Relaxed surfaces of CsSb2DyTe5 (Pnma)

Miller indices refer to the conventional cell with roughly a = 13.0 Å, b = 4.4 Å, c = 22.9 Å. A slab's termination, or an adsorbate's site, needn't be the most stable one. Unless it was free, the lattice is the bulk crystal's, which may come from another functional.

A (001) slab (4 Cs, 4 Dy, 8 Sb and 20 Te atoms), relaxed in r2SCAN+rVV10:
36
Lattice="4.3705 0 0 0 13.0692 0 0 0 39.3627" pbc="T T F"
Te 1.093 0.001 8.305
Te 3.278 3.519 9.194
Sb 3.278 11.445 9.639
Sb 1.093 2.039 10.356
Te 1.093 9.457 10.72
Cs 3.278 6.486 11.713
Te 3.278 12.854 12.127
Te 1.093 3.689 13.294
Dy 1.093 10.871 13.315
Dy 3.278 2.026 14.491
Te 3.278 9.318 14.683
Te 1.093 0.047 15.647
Cs 1.093 6.496 16.265
Te 3.278 3.523 17.065
Sb 3.278 11.288 17.415
Sb 1.093 1.806 18.269
Te 1.093 9.594 18.374
Te 3.278 0.082 19.623
Te 3.278 6.617 19.74
Te 1.093 3.059 20.988
Sb 1.093 8.341 21.094
Sb 3.278 4.754 21.947
Te 3.278 10.058 22.298
Cs 1.093 13.031 23.097
Te 1.093 6.582 23.715
Te 3.278 2.783 24.679
Dy 3.278 8.56 24.871
Dy 1.093 4.337 26.048
Te 1.093 10.223 26.069
Te 3.278 6.32 27.236
Cs 3.278 13.021 27.65
Te 1.093 2.923 28.643
Sb 1.093 8.574 29.007
Sb 3.278 4.911 29.723
Te 3.278 10.053 30.169
Te 1.093 6.535 31.058

A (101) slab (4 Cs, 4 Dy, 8 Sb and 20 Te atoms), relaxed in r2SCAN+rVV10 with the first 16 atoms held:
36
Lattice="4.3705 0 0 0 26.4977 0 0 0 26.7041" pbc="T T F"
Dy 1.093 19.489 11.317
Te 1.093 2.318 11.795
Dy 1.093 5.345 11.824
Te 3.278 21.545 12.378
Te 1.093 8.406 12.571
Te 1.093 14.504 12.57
Sb 1.093 11.55 12.851
Sb 1.093 23.954 13.072
Sb 3.278 16.149 13.632
Sb 3.278 2.056 13.854
Te 3.278 5.2 14.133
Te 3.278 25.6 14.134
Te 1.093 18.559 14.327
Dy 3.278 8.26 14.88
Te 3.278 11.288 14.909
Dy 3.278 20.614 15.387
Te 1.093 9.202 8.04
Te 1.093 20.743 8.67
Cs 3.278 1.528 9.037
Cs 1.093 14.494 8.969
Sb 3.278 22.657 9.668
Te 3.278 5.703 9.768
Sb 3.278 8.781 9.869
Te 1.093 24.789 10.2
Te 3.278 11.902 10.727
Te 3.278 17.491 10.796
Te 1.093 22.612 15.908
Te 1.093 1.704 15.977
Te 3.278 15.315 16.505
Sb 1.093 4.825 16.836
Te 1.093 7.903 16.936
Sb 1.093 17.446 17.036
Cs 1.093 12.078 17.667
Cs 3.278 25.609 17.735
Te 3.278 19.361 18.034
Te 3.278 4.404 18.664
